Relaxed structures from a DFT study of the etch step (*N)2SiF2 + HCl(g) → (*N)SiClF2 + *NH (HCl breaking the Si-N back bond; once the site has reacted with 1 HF; the site also has a dative bond to *NH2) on β-Si3N4(0001) with 6.0 NH2 and 6.0 NH per nm²

They can include metastable forms and reference structures, such as a clean host or a free molecule. Learned potentials proposed many of the starting structures, and made any amorphous part.

A slab (ClF2H45N68Si45), relaxed in r2SCAN+rVV10 with the first 60 atoms held:
161
Lattice="13.1581 0 0 -6.5791 11.3953 0 0 0 25" pbc="T T F"
H 10.907 0.976 6
H 6.859 1.361 6
H 1.971 1.461 6
H 4.328 4.775 6
H 0.28 5.159 6
H 8.55 5.26 6
H -2.251 8.573 6
H 6.859 8.958 6
H 1.971 9.058 6
H 4.546 1.866 6.36
H -0.657 2.727 6.36
H 9.269 3.005 6.359
H -2.033 5.664 6.36
H 5.922 6.525 6.36
H 2.689 6.803 6.359
H 4.546 9.463 6.36
H -0.657 10.323 6.36
H -3.89 10.602 6.359
N 8.772 0 7.197
Si 10.487 0.212 7.197
Si 7.731 1.379 7.197
Si 1.52 2.207 7.197
N -0.203 2.392 7.197
N 4.609 2.426 7.197
N 8.752 2.779 7.197
N 2.193 3.798 7.197
Si 3.908 4.011 7.197
Si 1.152 5.177 7.197
Si 8.099 6.006 7.197
N -1.97 6.225 7.197
N 6.376 6.191 7.197
N 2.173 6.577 7.197
N -4.386 7.597 7.197
Si -2.672 7.809 7.197
Si 7.731 8.975 7.197
Si 1.52 9.804 7.197
N -0.203 9.989 7.197
N 4.609 10.023 7.197
N -4.406 10.375 7.197
N 4.386 0 8.649
N 10.985 1.02 8.649
N 1.97 1.372 8.649
N 6.783 1.406 8.649
Si 5.059 1.591 8.649
Si -1.152 2.42 8.649
Si 9.251 3.586 8.649
N -2.193 3.799 8.649
N 4.406 4.818 8.649
N 0.203 5.205 8.649
N 8.549 5.171 8.649
Si -1.52 5.389 8.649
Si 5.427 6.218 8.649
Si 2.672 7.384 8.649
N 4.386 7.597 8.649
N -2.173 8.617 8.649
N 1.97 8.969 8.649
N 6.782 9.003 8.649
Si 5.059 9.188 8.649
Si -1.152 10.017 8.649
Si -3.908 11.183 8.649
N 8.771 0.005 10.124
Si 10.491 0.202 10.099
Si 7.739 1.396 10.101
Si 1.499 2.212 10.095
N -0.224 2.402 10.09
N 4.632 2.423 10.088
N 8.76 2.798 10.097
Si 3.916 4 10.117
Si 1.157 5.19 10.123
Si 8.083 6.003 10.101
N -1.937 6.214 10.101
N 6.356 6.181 10.095
N 2.179 6.593 10.096
N 8.774 7.589 10.13
Si -2.661 7.794 10.103
Si 7.743 8.982 10.101
Si 1.509 9.812 10.096
N -0.214 9.983 10.092
N 4.619 10.014 10.092
N -4.382 10.367 10.09
N 2.195 3.802 10.182
N 2.004 1.33 11.45
Si 5.072 1.569 11.533
Si 2.679 7.42 11.538
Si -3.891 11.174 11.549
N 10.983 1.004 11.551
N 6.794 1.421 11.554
Si -1.169 2.41 11.55
Si 9.248 3.608 11.558
N -2.189 3.805 11.648
N 4.397 4.805 11.59
N 0.243 5.211 11.611
N 8.532 5.181 11.557
Si -1.492 5.384 11.566
Si 5.414 6.219 11.555
N 4.394 7.613 11.639
N -2.163 8.597 11.556
N 1.962 8.987 11.55
N 6.807 9.037 11.56
Si 5.088 9.201 11.555
Si -1.148 9.992 11.557
N -2.172 11.374 11.65
H 2.184 1.943 12.237
N -0.184 2.445 12.924
N 4.5 2.431 12.883
N 8.75 2.731 12.938
N -2.064 6.246 12.927
N 6.44 6.271 12.912
N 2.209 6.536 12.916
N -0.146 9.997 12.94
N 4.571 10.067 12.935
Si 10.473 0.239 13.023
Si 7.716 1.37 13.02
Si 8.126 6.042 13.007
Si -2.683 7.841 13.024
Si 7.726 9.001 13.035
Si 1.548 9.809 13.018
N -4.423 10.382 12.971
Si 4.001 4.037 13.1
Si 1.15 5.21 13.105
N 8.767 0.007 13.183
H 0.371 1.644 13.176
N -4.385 7.632 13.185
H 9.504 2.682 13.623
N 2.303 3.969 13.645
H -2.531 5.616 13.581
H 2.912 6.626 13.64
H 6.1 6.938 13.604
H 4.196 9.431 13.637
H -0.504 10.659 13.627
H 4.298 1.813 13.658
H -0.514 2.969 13.719
H -3.707 10.382 13.695
H -0.721 5.887 14.303
N 6.707 1.318 14.422
H 5.722 4.911 14.432
N 8.666 5.2 14.414
N -2.22 8.719 14.433
N 6.717 8.903 14.438
N 2.105 8.973 14.431
N 10.87 1.118 14.457
H 8.383 4.238 14.537
N 4.752 4.643 14.517
N 0.09 5.297 14.45
H 6.11 2.107 14.628
H 1.696 8.068 14.617
H -1.238 8.899 14.582
H 6.095 9.682 14.599
H 11.824 1.326 14.704
H 4.269 5.287 15.124
Si 2.112 3.241 15.155
H 10.348 0.826 15.272
H 7.179 1.012 15.262
H 8.62 5.718 15.279
H -2.675 8.423 15.285
H 7.233 8.686 15.281
H 2.096 9.542 15.267
F 3.164 2.075 15.386
H 0.502 5.474 15.356
F 0.74 2.511 15.463
Cl 2.333 4.493 16.78
